Relaxed crystal structures

Rb4P3 (Cmcm), relaxed in r2SCAN+rVV10:
{"group": "Cmcm", "cell": {"a": 5.273, "b": 11.584, "c": 15.019}, "sites": [["Rb", "4a", 0, 0, 0], ["Rb", "4c", 0, 0.0216, 0.25], ["Rb", "8f", 0, 0.3109, 0.1115], ["P", "4c", 0, 0.7167, 0.25], ["P", "8f", 0, 0.3789, 0.6248]]}

WCoP (Pnma), relaxed in r2SCAN+rVV10:
{"group": "Pnma", "cell": {"a": 5.739, "b": 3.721, "c": 6.667}, "sites": [["W", "4c", 0.033, 0.25, 0.6686], ["Co", "4c", 0.14, 0.25, 0.0688], ["P", "4c", 0.7682, 0.25, 0.1213]]}

HfCoP (Pnma), relaxed in r2SCAN+rVV10:
{"group": "Pnma", "cell": {"a": 6.223, "b": 3.643, "c": 7.032}, "sites": [["Hf", "4c", 0.0198, 0.25, 0.6831], ["Co", "4c", 0.1383, 0.25, 0.062], ["P", "4c", 0.7731, 0.25, 0.1146]]}

Mo3P (I-42m), relaxed in r2SCAN+rVV10:
{"group": "I-42m", "cell": {"a": 9.778, "c": 4.808}, "sites": [["Mo", "8g", 0.3551, 0, 0.5], ["Mo", "8i", 0.0923, 0.0923, 0.2666], ["Mo", "8i", 0.2987, 0.2987, 0.2661], ["P", "8f", 0.2915, 0, 0]]}

Ta3P (I-42m), relaxed in r2SCAN+rVV10:
{"group": "I-42m", "cell": {"a": 10.191, "c": 4.975}, "sites": [["Ta", "8g", 0.3578, 0, 0.5], ["Ta", "8i", 0.0928, 0.0928, 0.2625], ["Ta", "8i", 0.2987, 0.2987, 0.2616], ["P", "8f", 0.2907, 0, 0]]}

Ba2P (R-3m), relaxed in r2SCAN:
{"group": "R-3m", "cell": {"a": 4.689, "c": 23.436}, "sites": [["Ba", "6c", 0, 0, 0.2613], ["P", "3a", 0, 0, 0]]}

Ta2ReP (I-42m), relaxed in r2SCAN+rVV10:
{"group": "I-42m", "cell": {"a": 10.038, "c": 4.809}, "sites": [["Ta", "8g", 0.3559, 0, 0.5], ["Re", "8i", 0.0907, 0.0907, 0.2572], ["Ta", "8i", 0.3036, 0.3036, 0.2479], ["P", "8f", 0.2871, 0, 0]]}

Ta2ReP (I-42m), relaxed in r2SCAN+rVV10:
{"group": "I-42m", "cell": {"a": 9.918, "c": 4.95}, "sites": [["Ta", "8g", 0.3521, 0, 0.5], ["Ta", "8i", 0.0964, 0.0964, 0.2689], ["Re", "8i", 0.2993, 0.2993, 0.2905], ["P", "8f", 0.2902, 0, 0]]}

V2P (Pnma), relaxed in r2SCAN:
{"group": "Pnma", "cell": {"a": 6.128, "b": 3.264, "c": 7.527}, "sites": [["V", "4c", 0.0425, 0.25, 0.668], ["V", "4c", 0.1393, 0.25, 0.0584], ["P", "4c", 0.751, 0.25, 0.1419]]}

VCrP (Pnma), relaxed in r2SCAN+rVV10:
{"group": "Pnma", "cell": {"a": 5.953, "b": 3.417, "c": 7.187}, "sites": [["V", "4c", 0.0386, 0.25, 0.6713], ["Cr", "4c", 0.1439, 0.25, 0.0574], ["P", "4c", 0.7569, 0.25, 0.1363]]}

TaFeP (Pnma), relaxed in r2SCAN+rVV10:
{"group": "Pnma", "cell": {"a": 6.067, "b": 3.561, "c": 6.862}, "sites": [["Ta", "4c", 0.0206, 0.25, 0.6769], ["Fe", "4c", 0.1411, 0.25, 0.0636], ["P", "4c", 0.778, 0.25, 0.1183]]}

TiMo2P (I-42m), relaxed in r2SCAN:
{"group": "I-42m", "cell": {"a": 9.832, "c": 4.861}, "sites": [["Ti", "8g", 0.3534, 0, 0.5], ["Mo", "8i", 0.0899, 0.0899, 0.2586], ["Mo", "8i", 0.2989, 0.2989, 0.2593], ["P", "8f", 0.2914, 0, 0]]}

VMnP (Pnma), relaxed in r2SCAN+rVV10:
{"group": "Pnma", "cell": {"a": 5.953, "b": 3.359, "c": 7.113}, "sites": [["V", "4c", 0.0356, 0.25, 0.6645], ["Mn", "4c", 0.1416, 0.25, 0.0616], ["P", "4c", 0.7583, 0.25, 0.1351]]}

VMnP (P-62m), relaxed in r2SCAN+rVV10:
{"group": "P-62m", "cell": {"a": 6.108, "c": 3.326}, "sites": [["V", "3g", 0.5918, 0, 0.5], ["Mn", "3f", 0.2552, 0, 0], ["P", "2c", "1/3", "2/3", 0], ["P", "1b", 0, 0, 0.5]]}

VMnP (P4/nmm), relaxed in r2SCAN+rVV10:
{"group": "P4/nmm", "origin": 2, "cell": {"a": 3.45, "c": 6.103}, "sites": [["Mn", "2a", 0.75, 0.25, 0], ["V", "2c", 0.25, 0.25, 0.3461], ["P", "2c", 0.25, 0.25, 0.7375]]}
